Relaxed point defects in Ca5Zr3F22 (P21212)

Each is one defect in a periodic cell, named by the atoms that it adds and removes. Nearby atoms may have rearranged, and its site needn't be the most stable one. Unless it was free, the lattice is the bulk crystal's, which may come from another functional.

One interstitial Zn atom (Ca20F88ZnZr12, charge -2), loosely relaxed in r2SCAN:
121
Lattice="-7.3871 0 -9.8927 -7.3871 0 9.8927 -7.3871 9.9925 0" pbc="T T T"
Ca -7.409 0.038 -9.623
Zr -9.247 2.9 -7.819
Zr -12.945 7.117 -7.705
F -7.698 1.404 -7.234
F -14.369 8.5 -7.032
F -10.861 3.991 -6.591
F -7.891 3.968 -6.315
F -14.201 6.149 -6.239
F -11.631 6.626 -6.188
F -16.794 8.994 -6.061
F -5.325 1.129 -5.989
Ca -7.403 0.026 -5.352
Zn -9.916 2.355 -5.315
F -13.141 3.932 -5.262
F -9.102 6.051 -5.272
Zr -14.799 4.979 -4.558
Zr -7.369 5.039 -4.593
Ca -11.166 5.067 -4.582
F -12.772 8.95 -4.646
F -9.237 0.552 -4.049
F -9.03 3.833 -3.944
F -13.159 6.112 -3.907
F -6.828 1.59 -3.756
F -4.267 1.162 -3.676
F -15.211 8.375 -3.67
F -17.958 8.504 -3.726
F -10.494 8.796 -3.696
F -11.792 0.904 -3.436
F -11.509 3.407 -2.937
F -6.746 3.921 -2.855
F -10.689 6.471 -2.86
F -14.12 3.874 -2.845
F -15.439 6.042 -2.794
F -8.073 6.095 -2.841
Ca -12.875 7.898 -2.468
Ca -9.387 2.046 -2.277
Zr -12.976 2.084 -2.184
Zr -5.569 2.136 -2.238
Zr -16.627 7.828 -2.233
Zr -9.237 7.872 -2.208
F -5.818 0.1 -1.738
F -9.004 9.894 -1.714
F -13.25 0.08 -1.558
F -16.439 9.826 -1.557
F -3.842 1.553 -1.235
F -7.372 1.948 -1.228
F -14.763 1.995 -1.177
F -14.807 8.023 -1.213
F -7.45 8.026 -1.197
F -18.394 8.395 -1.21
F -10.984 8.445 -1.224
F -11.254 1.556 -1.098
F -16.699 3.908 -1.145
F -12.857 6.131 -1.055
F -9.336 3.891 -1.013
F -5.502 6.169 -1.047
F -12.84 3.544 -0.699
F -5.514 3.549 -0.717
F -9.324 6.472 -0.675
Ca -7.392 5.022 -0.559
F -16.66 6.537 -0.617
Ca -14.797 4.999 -0.55
Ca -11.106 5.023 -0.149
Ca -14.788 9.956 0.211
Ca -3.705 0.026 0.547
F -1.802 1.449 0.528
F -9.183 1.499 0.61
F -12.975 8.52 0.601
Ca -18.481 9.936 0.575
F -20.413 8.496 0.652
F -12.953 1.125 1.033
F -5.663 1.156 0.963
F -3.675 3.09 1.011
F -9.177 8.835 1.003
F -14.8 3.434 1.131
F -16.561 8.861 1.074
F -11.058 3.06 1.196
F -7.496 3.447 1.197
F -14.624 6.586 1.181
F -7.33 6.58 1.196
F -18.511 6.974 1.214
F -11.11 6.976 1.17
F -16.752 4.976 1.489
F -5.361 5.128 1.599
F -9.473 4.922 1.684
F -12.687 5.119 1.704
Zr -9.251 2.877 2.188
Zr -12.901 7.173 2.202
Ca -13.046 2.888 2.449
Ca -5.51 2.874 2.425
Ca -16.514 7.07 2.43
Ca -9.189 7.143 2.487
F -3.262 1.087 2.552
F -14.388 8.59 2.747
F -10.425 1.098 2.799
F -7.849 1.469 2.822
F -19.158 8.935 2.787
F -11.781 8.87 2.811
F -11.512 6.506 3.631
F -10.603 3.47 3.66
F -8.024 3.818 3.669
F -14.161 6.333 3.709
F -5.452 1.089 3.918
F -16.845 8.861 3.88
Zr -18.476 9.988 4.534
Ca -14.788 9.988 4.54
Zr -3.721 0 4.597
F -13.065 3.99 4.603
F -9.073 6.081 4.66
F -9.411 1.048 5.235
Ca -11.079 5.014 5.324
F -12.872 8.922 5.267
F -9.055 3.868 5.965
F -13.098 6.114 6.001
F -15.288 8.456 6.213
F -6.978 1.488 6.27
F -11.516 3.506 6.997
F -10.641 6.29 7.193
Ca -9.328 2.093 7.435
Ca -12.868 7.933 7.407
Ca -11.068 5.038 9.624

One interstitial Zn atom (Ca20F88ZnZr12, charge -1, atomic moments summing to 0.8 μB), loosely relaxed in r2SCAN:
121
Lattice="-7.3871 0 -9.8927 -7.3871 0 9.8927 -7.3871 9.9925 0" pbc="T T T"
Ca -7.407 0.028 -9.648
Zr -9.269 2.895 -7.818
Zr -12.945 7.122 -7.712
F -7.746 1.443 -7.158
F -14.368 8.499 -7.029
F -10.862 3.975 -6.588
F -7.934 3.955 -6.297
F -14.204 6.147 -6.237
F -11.63 6.627 -6.194
F -16.796 9.002 -6.058
F -5.317 1.129 -5.983
Ca -7.381 0 -5.336
Zn -9.94 2.387 -5.261
F -13.146 3.937 -5.261
F -9.087 6.046 -5.261
Zr -14.804 4.982 -4.561
Zr -7.373 5.032 -4.581
Ca -11.185 5.1 -4.582
F -12.754 8.939 -4.649
F -9.234 0.585 -4.067
F -9.034 3.847 -3.929
F -13.176 6.122 -3.913
F -6.824 1.582 -3.751
F -4.261 1.153 -3.677
F -15.223 8.373 -3.671
F -17.951 8.52 -3.744
F -10.489 8.806 -3.7
F -11.762 0.92 -3.471
F -11.502 3.399 -2.965
F -14.117 3.881 -2.861
F -6.751 3.918 -2.872
F -8.069 6.088 -2.857
F -10.689 6.483 -2.866
F -15.443 6.04 -2.802
Ca -12.867 7.897 -2.457
Ca -9.374 2.034 -2.234
Zr -12.974 2.09 -2.195
Zr -5.558 2.129 -2.232
Zr -16.626 7.823 -2.226
Zr -9.234 7.877 -2.209
F -5.807 0.096 -1.731
F -9.001 9.899 -1.715
F -13.244 0.086 -1.583
F -16.433 9.819 -1.558
F -3.833 1.555 -1.228
F -7.359 1.943 -1.221
F -14.759 2 -1.186
F -14.807 8.018 -1.214
F -7.447 8.023 -1.204
F -18.391 8.399 -1.22
F -10.977 8.446 -1.22
F -11.259 1.55 -1.105
F -16.7 3.904 -1.136
F -12.855 6.13 -1.05
F -5.509 6.168 -1.058
F -9.333 3.888 -1.008
F -12.838 3.542 -0.71
F -5.514 3.549 -0.723
F -9.322 6.474 -0.682
Ca -14.794 4.997 -0.557
F -16.658 6.533 -0.618
Ca -7.392 5.023 -0.549
Ca -11.101 5.022 -0.151
Ca -14.783 9.953 0.217
F -1.789 1.463 0.538
Ca -3.701 0.024 0.55
F -9.183 1.499 0.612
F -20.412 8.498 0.646
F -12.975 8.513 0.615
Ca -18.485 9.937 0.582
F -12.977 1.12 1.043
F -5.657 1.15 0.975
F -3.674 3.09 1.006
F -9.172 8.842 1.008
F -14.825 3.425 1.14
F -16.558 8.863 1.074
F -11.06 3.056 1.196
F -7.501 3.445 1.197
F -14.627 6.578 1.184
F -7.329 6.583 1.194
F -18.511 6.975 1.207
F -11.111 6.972 1.177
F -16.761 4.958 1.49
F -5.361 5.129 1.6
F -9.474 4.919 1.686
F -12.693 5.114 1.702
Zr -9.254 2.877 2.187
Zr -12.902 7.16 2.198
Ca -13.045 2.878 2.446
Ca -5.528 2.878 2.415
Ca -16.521 7.074 2.422
F -3.243 1.087 2.55
Ca -9.179 7.141 2.478
F -10.426 1.097 2.804
F -7.847 1.478 2.833
F -14.377 8.565 2.773
F -19.156 8.937 2.791
F -11.77 8.87 2.819
F -11.529 6.511 3.641
F -10.604 3.47 3.662
F -8.024 3.831 3.67
F -14.173 6.29 3.708
F -5.422 1.097 3.925
F -16.853 8.856 3.882
Ca -7.4 0.001 4.538
Zr -18.47 9.989 4.532
F -13.096 3.983 4.607
Zr -11.102 9.986 4.58
F -9.07 6.087 4.665
F -9.415 1.051 5.226
Ca -11.079 5.009 5.323
F -12.852 8.927 5.253
F -9.044 3.868 5.96
F -13.122 6.118 5.986
F -15.283 8.455 6.207
F -6.962 1.495 6.254
F -11.517 3.502 6.988
F -10.645 6.301 7.181
Ca -9.327 2.096 7.431
Ca -12.869 7.932 7.408
Ca -11.076 5.047 9.604

One interstitial Zn atom (Ca20F88ZnZr12, charge +1, atomic moments summing to 0.8 μB), loosely relaxed in r2SCAN:
121
Lattice="-7.3871 0 -9.8927 -7.3871 0 9.8927 -7.3871 9.9925 0" pbc="T T T"
Ca -14.768 9.954 -9.654
Zr -9.202 2.885 -7.726
Zr -12.917 7.156 -7.695
F -14.364 8.596 -7.118
F -7.817 1.502 -7
F -10.558 3.523 -6.305
F -7.945 3.874 -6.268
F -14.191 6.318 -6.189
F -11.552 6.542 -6.248
F -5.343 1.113 -5.958
F -16.871 8.921 -6.019
F -13.012 4.054 -5.544
F -9.032 6.075 -5.262
Ca -14.787 9.982 -5.326
F -9.449 1.066 -4.64
Ca -11.044 5.01 -4.589
Zr -7.38 5.005 -4.552
F -12.761 8.922 -4.637
Zr -14.816 5.098 -4.544
F -9.016 3.869 -3.957
F -13.084 6.048 -3.886
F -11.728 1.145 -3.653
F -4.281 1.186 -3.665
F -15.277 8.409 -3.713
F -17.901 8.802 -3.703
F -10.487 8.793 -3.666
F -6.937 1.516 -3.648
F -11.501 3.464 -2.892
F -14.067 3.798 -2.852
F -6.74 3.884 -2.81
F -8.064 6.036 -2.794
F -15.418 6.053 -2.751
F -10.656 6.45 -2.829
Ca -9.274 2.115 -2.483
Ca -12.817 7.859 -2.469
Zr -5.57 2.117 -2.184
Zr -9.228 7.842 -2.164
Zr -16.603 7.862 -2.215
Zr -12.882 2.093 -2.074
F -5.785 0.078 -1.718
F -16.36 9.893 -1.73
F -8.996 9.874 -1.682
F -13.107 0.079 -1.595
F -3.837 1.528 -1.17
F -11.125 1.559 -1.151
F -14.731 1.938 -1.195
F -7.357 1.948 -1.167
F -14.791 8.017 -1.231
F -7.414 8.012 -1.187
F -10.972 8.417 -1.184
F -18.327 8.454 -1.198
F -16.68 3.874 -1.058
F -9.314 3.851 -1.053
F -5.474 6.116 -1.066
F -12.844 6.12 -1.04
F -12.835 3.516 -0.623
F -5.49 3.489 -0.592
Ca -14.77 4.997 -0.596
Ca -7.398 5.005 -0.586
F -16.666 6.511 -0.634
F -9.294 6.475 -0.627
Ca -11.073 5.015 -0.221
Ca -14.764 9.931 0.126
F -20.36 8.499 0.623
F -12.986 8.479 0.629
Ca -11.069 9.942 0.577
Ca -18.461 9.964 0.607
F -1.756 1.436 0.678
F -9.095 1.43 0.775
F -12.999 1.133 1.041
F -5.632 1.073 1.024
F -16.53 8.841 1.012
F -9.161 8.827 1.04
F -3.556 3.055 1.059
F -11.058 2.988 1.161
F -14.856 3.422 1.161
F -7.516 3.414 1.192
F -14.625 6.497 1.18
F -7.268 6.546 1.204
F -18.496 6.994 1.183
F -11.096 6.994 1.199
F -16.82 4.907 1.62
F -9.526 4.91 1.583
F -5.275 5.143 1.608
F -12.637 5.081 1.698
Ca -5.478 2.96 2.126
Zr -9.298 2.925 2.173
Zr -12.897 7.099 2.178
Ca -16.53 7.061 2.389
Ca -13.014 2.888 2.476
Ca -9.132 7.087 2.476
F -3.121 1.146 2.829
F -14.408 8.484 2.756
F -19.148 8.937 2.818
F -11.819 8.961 2.837
F -10.409 1.117 2.89
F -7.829 1.624 3.165
F -8.104 4.089 3.523
F -10.653 3.507 3.634
F -14.141 6.205 3.694
F -11.544 6.563 3.662
F -16.89 8.813 3.888
F -5.429 1.281 3.958
Zr -3.714 0.012 4.55
Ca -14.889 9.668 4.547
Zr -18.491 9.988 4.574
F -13.106 3.936 4.663
F -9.12 6.146 4.698
Zn -6.91 2.515 4.776
F -12.789 8.957 5.221
F -9.371 0.985 5.3
Ca -11.101 5.012 5.34
F -9.099 3.915 5.996
F -13.144 6.119 6.007
F -15.246 8.346 6.247
F -6.907 1.276 6.291
F -11.523 3.519 7.084
F -10.67 6.464 7.083
Ca -9.374 2.108 7.483
Ca -12.82 7.886 7.463
Ca -11.053 5.052 9.619

One interstitial O atom (Ca20F88OZr12, charge -2), loosely relaxed in r2SCAN:
121
Lattice="-7.3871 0 -9.8927 -7.3871 0 9.8927 -7.3871 9.9925 0" pbc="T T T"
Ca -7.416 0.079 -9.642
Zr -12.95 7.126 -7.705
Zr -9.358 2.727 -7.62
F -7.719 1.29 -7.322
F -14.38 8.465 -6.952
F -10.835 3.705 -6.415
F -7.925 3.771 -6.244
F -14.169 6.101 -6.246
F -11.584 6.549 -6.239
F -16.842 9.035 -6.069
F -5.405 1.105 -5.993
F -9.358 1.856 -5.58
Ca -7.51 0.032 -5.305
F -9.056 6.022 -5.308
F -13.129 3.902 -5.213
F -12.77 8.917 -4.66
Zr -14.781 4.96 -4.569
Ca -11.111 4.995 -4.579
Zr -7.387 4.962 -4.59
F -9.646 0.312 -3.924
F -11.719 1.61 -3.906
F -9.063 3.912 -3.917
F -13.156 6.106 -3.934
F -4.385 1.147 -3.709
F -7.017 1.54 -3.67
F -15.227 8.396 -3.658
F -10.486 8.851 -3.685
F -6.761 3.884 -2.864
F -8.04 6.112 -2.893
F -10.656 6.515 -2.924
F -14.122 3.917 -2.813
F -15.451 6.04 -2.834
F -11.51 3.71 -2.698
Ca -9.299 2.075 -2.49
Ca -12.856 7.864 -2.477
Zr -12.941 2.177 -2.251
Zr -5.594 2.104 -2.212
Zr -16.635 7.755 -2.22
Zr -9.213 7.886 -2.225
F -13.12 0.131 -1.797
F -5.822 0.07 -1.752
F -8.998 9.909 -1.727
F -16.454 9.758 -1.522
F -11.182 1.551 -1.301
F -3.853 1.529 -1.245
F -14.723 1.949 -1.213
F -7.393 1.918 -1.21
F -14.768 7.992 -1.235
F -7.428 8.073 -1.226
F -18.414 8.342 -1.239
F -10.962 8.428 -1.221
F -16.659 3.905 -1.122
F -12.855 6.097 -1.059
F -5.55 6.172 -1.063
F -9.278 3.845 -1.034
F -5.518 3.527 -0.715
F -9.301 6.465 -0.717
F -12.889 3.475 -0.623
Ca -14.782 4.963 -0.453
Ca -7.394 5.01 -0.513
F -16.595 6.532 -0.532
Ca -11.089 4.961 -0.245
Ca -14.815 9.931 0.165
F -1.837 1.491 0.532
Ca -18.443 9.941 0.487
Ca -3.718 0.031 0.578
F -9.221 1.48 0.635
F -20.444 8.528 0.669
F -12.997 8.523 0.673
F -12.915 1.128 0.946
F -5.702 1.162 0.878
F -3.608 3.175 0.997
F -9.168 8.851 1.015
F -16.555 8.862 1.118
F -11.065 3.068 1.197
F -14.944 3.353 1.179
F -7.499 3.409 1.211
F -14.648 6.602 1.217
F -7.343 6.598 1.211
F -11.125 6.936 1.152
F -18.535 6.99 1.174
F -12.739 5.082 1.638
F -5.366 5.133 1.591
F -16.795 4.892 1.694
F -9.453 4.912 1.656
Zr -9.266 2.87 2.195
Zr -12.899 7.121 2.21
Ca -5.454 2.868 2.328
Ca -13.092 2.851 2.399
Ca -16.572 7.046 2.437
Ca -9.222 7.142 2.485
O -3.394 1.208 2.556
F -10.509 1.114 2.813
F -7.944 1.42 2.845
F -19.166 8.911 2.799
F -14.332 8.493 2.92
F -11.742 8.823 2.865
F -11.518 6.429 3.613
F -10.577 3.492 3.679
F -7.999 3.796 3.672
F -14.15 6.149 3.676
F -5.546 1.173 3.839
F -16.882 8.868 3.898
Zr -3.641 0.343 4.336
Zr -11.125 0.002 4.524
Ca -7.388 0.031 4.57
F -13.082 3.926 4.632
F -9.047 6.049 4.631
F -9.474 1.07 5.247
F -12.624 9.195 5.312
Ca -11.064 5.019 5.375
F -9.027 3.853 5.963
F -13.117 6.095 5.958
F -10.543 8.005 6.131
F -6.986 1.568 6.234
F -15.23 8.473 6.191
F -11.533 3.451 6.986
Ca -12.845 7.921 7.328
F -10.628 6.035 7.42
Ca -9.32 2.11 7.459
Ca -11.052 5.077 9.577

One interstitial O atom (Ca20F88OZr12, charge +2), loosely relaxed in r2SCAN:
121
Lattice="-7.3871 0 -9.8927 -7.3871 0 9.8927 -7.3871 9.9925 0" pbc="T T T"
Ca -7.387 0.012 -9.673
O -11.116 4.933 -8.404
Zr -9.157 2.755 -7.559
Zr -12.976 7.224 -7.584
F -7.804 1.357 -7.027
F -14.351 8.594 -7.008
F -10.477 3.506 -6.188
F -7.908 3.747 -6.194
F -14.211 6.199 -6.216
F -11.647 6.482 -6.206
F -5.337 1.095 -5.971
F -16.823 8.893 -5.986
F -13.108 3.943 -5.281
F -9.032 6.036 -5.3
Ca -14.769 9.985 -5.237
F -9.433 1.059 -4.636
F -12.718 8.931 -4.621
Zr -14.788 4.987 -4.546
Ca -11.072 5 -4.534
Zr -7.357 5.005 -4.543
F -8.998 3.908 -3.901
F -13.15 6.089 -3.908
F -4.282 1.246 -3.679
F -17.858 8.742 -3.689
F -11.704 1.089 -3.644
F -6.924 1.543 -3.644
F -15.223 8.448 -3.64
F -10.441 8.893 -3.646
F -11.507 3.47 -2.901
F -10.648 6.515 -2.886
F -14.129 3.871 -2.843
F -6.716 3.917 -2.815
F -15.435 6.079 -2.824
F -8.027 6.124 -2.84
Ca -9.319 2.119 -2.463
Ca -12.847 7.871 -2.454
Zr -12.944 2.111 -2.189
Zr -5.562 2.126 -2.183
Zr -16.592 7.869 -2.183
Zr -9.216 7.883 -2.177
F -5.756 0.104 -1.673
F -16.403 9.893 -1.682
F -13.149 0.094 -1.614
F -9.015 9.905 -1.616
F -11.187 1.575 -1.202
F -3.8 1.614 -1.195
F -7.347 1.967 -1.179
F -14.812 8.034 -1.174
F -18.362 8.377 -1.206
F -10.976 8.418 -1.197
F -14.729 1.948 -1.148
F -16.619 3.822 -1.118
F -9.322 3.868 -1.056
F -5.553 6.175 -1.113
F -7.438 8.054 -1.135
F -12.85 6.123 -1.05
F -12.859 3.514 -0.667
F -5.463 3.544 -0.666
F -16.685 6.454 -0.664
F -9.296 6.479 -0.654
Ca -14.743 4.962 -0.58
Ca -7.421 5.009 -0.594
Ca -11.081 4.999 -0.211
Ca -7.389 0.005 0.186
Ca -11.074 0.044 0.516
Ca -11.098 9.941 0.527
F -9.158 1.47 0.647
F -1.905 1.569 0.69
F -20.287 8.46 0.69
F -13.018 8.522 0.656
F -5.574 1.165 1.036
F -16.586 8.835 1.02
F -13.002 1.109 1.081
F -11.044 3.007 1.142
F -11.12 6.994 1.143
F -9.154 8.901 1.08
F -7.528 3.447 1.173
F -14.645 6.525 1.183
F -7.247 6.573 1.239
F -3.765 3.246 1.334
F -14.887 3.392 1.255
F -18.465 6.749 1.292
F -16.745 4.863 1.605
F -5.434 5.055 1.628
F -9.498 4.9 1.681
F -12.658 5.089 1.673
Zr -9.273 2.869 2.167
Zr -12.897 7.115 2.172
Ca -12.937 2.892 2.471
Ca -9.207 7.102 2.451
Ca -16.391 7.193 2.51
Ca -5.842 2.769 2.563
F -10.434 1.087 2.812
F -3.082 1.138 2.849
F -7.808 1.469 2.845
F -11.739 8.906 2.814
F -14.373 8.488 2.855
F -19.088 8.86 2.851
F -10.65 3.448 3.616
F -7.985 3.811 3.649
F -11.503 6.543 3.612
F -14.147 6.146 3.651
F -16.813 8.902 3.939
F -5.357 1.07 3.953
Zr -11.069 0.034 4.573
F -9.056 6.054 4.634
Zr -11.087 9.947 4.572
Ca -14.777 9.977 4.583
F -13.08 3.934 4.659
F -9.401 1.1 5.227
Ca -11.073 5.001 5.227
F -12.752 8.88 5.235
F -9.042 3.875 5.957
F -13.109 6.121 5.967
F -6.943 1.487 6.268
F -15.207 8.503 6.283
F -11.501 3.605 7.049
F -10.645 6.387 7.044
Ca -9.253 2.05 7.402
Ca -12.922 7.948 7.409
Ca -11.078 5.013 8.858

One interstitial O atom (Ca20F88OZr12, charge -1, atomic moments summing to 0.9 μB), loosely relaxed in r2SCAN:
121
Lattice="-7.3871 0 -9.8927 -7.3871 0 9.8927 -7.3871 9.9925 0" pbc="T T T"
Ca -7.37 0.004 -9.693
Zr -9.242 2.863 -7.683
Zr -12.919 7.131 -7.677
F -14.353 8.568 -7.079
F -7.82 1.476 -7.016
F -11.474 6.568 -6.261
F -7.907 3.829 -6.23
F -14.158 6.299 -6.159
F -10.453 3.408 -6.143
F -5.346 1.116 -5.97
F -16.827 8.854 -5.954
F -12.871 4.265 -5.666
Ca -7.389 0.001 -5.333
F -8.992 6.07 -5.277
F -12.747 8.903 -4.652
F -9.449 1.049 -4.616
Zr -14.672 4.826 -4.572
Ca -10.998 5.031 -4.611
Zr -7.34 4.995 -4.556
F -8.982 3.891 -3.913
F -13.077 5.966 -3.849
F -11.795 1.134 -3.739
F -4.325 1.141 -3.671
F -6.921 1.551 -3.687
F -17.892 8.82 -3.669
F -10.466 8.844 -3.686
F -15.239 8.573 -3.636
F -11.577 3.57 -2.958
F -15.456 6.181 -2.997
F -10.644 6.492 -2.883
F -6.701 3.906 -2.824
F -8.027 6.086 -2.829
Ca -9.329 2.11 -2.471
F -14.328 4.062 -2.509
Ca -12.875 7.842 -2.479
Zr -13.061 2.195 -2.328
Zr -5.558 2.109 -2.204
Zr -16.598 7.843 -2.238
Zr -9.22 7.878 -2.209
F -5.812 0.074 -1.716
F -16.433 9.885 -1.66
F -13.106 0.123 -1.602
F -9.037 9.874 -1.608
F -11.228 1.64 -1.327
F -3.832 1.52 -1.185
F -7.368 1.953 -1.219
F -14.82 8.014 -1.196
F -7.41 8.035 -1.214
F -18.352 8.374 -1.211
F -10.998 8.413 -1.22
F -14.725 1.998 -1.073
F -9.318 3.891 -1.097
F -5.464 6.125 -1.079
F -16.742 3.834 -0.957
F -12.869 6.149 -0.998
F -12.821 3.505 -0.689
F -5.471 3.501 -0.66
F -16.672 6.441 -0.703
F -9.299 6.49 -0.674
Ca -7.391 5.022 -0.6
Ca -14.781 4.978 -0.469
Ca -11.095 4.989 -0.227
Ca -14.801 9.978 0.171
Ca -11.121 0.051 0.405
F -9.214 1.487 0.588
F -20.375 8.492 0.646
Ca -11.074 9.951 0.57
F -1.809 1.473 0.67
F -13.007 8.506 0.661
F -5.625 1.113 0.976
F -16.589 8.885 1.021
F -12.999 1.107 1.107
F -7.542 3.406 1.086
F -9.15 8.842 1.056
F -11.069 3.032 1.164
F -14.873 3.413 1.222
F -14.681 6.58 1.23
F -7.285 6.558 1.204
F -18.509 6.948 1.175
F -11.115 6.95 1.179
F -3.686 3.046 1.267
F -9.482 4.887 1.621
F -5.341 5.115 1.633
F -16.841 4.9 1.698
F -12.713 5.089 1.658
Zr -9.264 2.859 2.148
Zr -12.906 7.12 2.202
Ca -5.716 2.868 2.395
Ca -16.576 7.142 2.444
Ca -12.997 2.888 2.467
Ca -9.145 7.068 2.486
F -10.45 1.105 2.793
F -3.024 1.062 2.829
F -7.827 1.446 2.775
F -19.13 8.901 2.826
F -11.705 8.86 2.807
F -14.339 8.51 2.885
F -7.914 3.825 3.522
F -10.589 3.47 3.625
F -11.522 6.496 3.645
F -14.11 6.159 3.682
F -5.344 1.029 3.794
F -16.82 8.908 3.896
Zr -11.088 0.005 4.533
F -9.03 5.882 4.548
Zr -11.096 9.978 4.536
Ca -7.401 0.047 4.574
F -13.054 3.927 4.653
F -9.469 1.107 5.198
F -12.764 8.901 5.224
Ca -11.018 4.965 5.321
O -6.432 2.828 5.493
F -9.003 3.795 5.956
F -13.109 6.11 5.987
F -15.273 8.44 6.201
F -7.283 1.143 6.588
F -11.483 3.48 7.033
F -10.661 6.472 6.996
Ca -12.842 7.914 7.424
Ca -9.308 2.091 7.502
Ca -11.103 5.002 9.721

One interstitial O atom (Ca20F88OZr12, charge +1, atomic moments summing to 0.9 μB), loosely relaxed in r2SCAN:
121
Lattice="-7.3871 0 -9.8927 -7.3871 0 9.8927 -7.3871 9.9925 0" pbc="T T T"
Ca -7.447 0.025 -9.739
Zr -13.083 7.189 -7.9
Zr -9.252 2.86 -7.693
F -14.473 8.55 -7.185
F -7.82 1.466 -7.055
F -11.886 8.804 -7.03
O -11.543 6.21 -6.478
F -10.546 3.424 -6.174
F -7.93 3.799 -6.243
F -14.021 6.302 -6.193
F -5.345 1.105 -6.006
F -16.851 8.866 -5.964
F -11.329 7.019 -5.351
F -13.026 3.974 -5.269
F -9.027 5.975 -5.294
Ca -14.803 9.985 -5.334
F -9.43 1.043 -4.623
Zr -14.726 5.008 -4.568
Zr -7.329 4.973 -4.58
F -12.804 8.987 -4.598
Ca -10.96 4.79 -4.41
F -8.94 3.811 -3.896
F -13.107 6.078 -3.862
F -11.715 1.179 -3.694
F -4.272 1.178 -3.69
F -6.898 1.528 -3.683
F -15.286 8.447 -3.678
F -10.515 8.792 -3.696
F -17.901 8.823 -3.639
F -14.077 3.88 -2.856
F -8.017 6.058 -2.86
F -10.632 6.435 -2.866
F -11.454 3.445 -2.761
F -6.667 3.912 -2.843
F -15.43 6.065 -2.833
Ca -9.323 2.043 -2.431
Ca -12.834 7.879 -2.433
Zr -12.97 2.08 -2.194
Zr -5.539 2.122 -2.222
Zr -16.605 7.849 -2.195
Zr -9.219 7.85 -2.217
F -13.215 0.068 -1.724
F -5.774 0.097 -1.69
F -16.367 9.878 -1.676
F -8.997 9.89 -1.731
F -11.222 1.481 -1.196
F -3.807 1.557 -1.206
F -14.776 1.963 -1.21
F -7.34 1.983 -1.214
F -14.8 8.004 -1.204
F -7.426 8.012 -1.224
F -18.334 8.416 -1.16
F -10.954 8.428 -1.212
F -9.326 3.824 -1.053
F -16.705 3.852 -1.082
F -12.833 6.091 -1.061
F -5.454 6.162 -0.928
F -5.454 3.519 -0.676
Ca -7.402 4.943 -0.668
F -9.296 6.439 -0.698
F -12.878 3.465 -0.646
Ca -14.764 4.958 -0.64
F -16.686 6.463 -0.634
Ca -11.086 4.954 -0.206
Ca -14.759 9.991 0.153
F -20.389 8.537 0.516
Ca -11.052 0.033 0.588
Ca -3.717 0.01 0.556
F -9.146 1.476 0.648
F -1.821 1.492 0.645
F -12.99 8.51 0.641
F -13.033 1.095 1.02
F -5.638 1.136 1.036
F -16.52 8.854 1.013
F -9.197 8.857 0.997
F -14.58 6.504 1.128
F -7.387 6.512 1.135
F -11.119 6.953 1.118
F -11.053 2.98 1.202
F -3.689 3.054 1.236
F -14.918 3.436 1.164
F -7.515 3.452 1.155
F -18.478 6.98 1.314
F -16.867 4.906 1.706
F -9.515 4.888 1.687
F -12.64 5.065 1.697
F -5.32 5.139 1.707
Zr -9.24 2.874 2.187
Zr -12.874 7.103 2.166
Ca -13.053 2.866 2.418
Ca -16.338 7.113 2.388
Ca -9.251 7.12 2.44
Ca -5.676 2.872 2.454
F -10.45 1.032 2.79
F -3.046 1.076 2.828
F -14.361 8.473 2.829
F -11.733 8.871 2.814
F -7.817 1.512 2.888
F -7.885 3.9 3.605
F -14.137 6.159 3.642
F -11.476 6.508 3.614
F -10.523 3.415 3.699
F -5.35 1.088 3.891
F -16.893 8.835 3.851
Zr -11.109 0 4.54
F -13.05 3.93 4.612
F -8.974 6.073 4.596
Ca -14.783 9.966 4.555
Zr -11.098 9.981 4.556
F -9.42 1.017 5.218
F -12.759 8.908 5.243
Ca -11.031 4.989 5.305
F -8.969 3.878 5.932
F -13.097 6.101 5.962
F -6.938 1.515 6.213
F -15.289 8.424 6.176
F -11.465 3.505 7.012
F -10.657 6.462 7.039
Ca -9.336 2.097 7.383
Ca -12.812 7.866 7.444
Ca -11.059 4.96 9.686
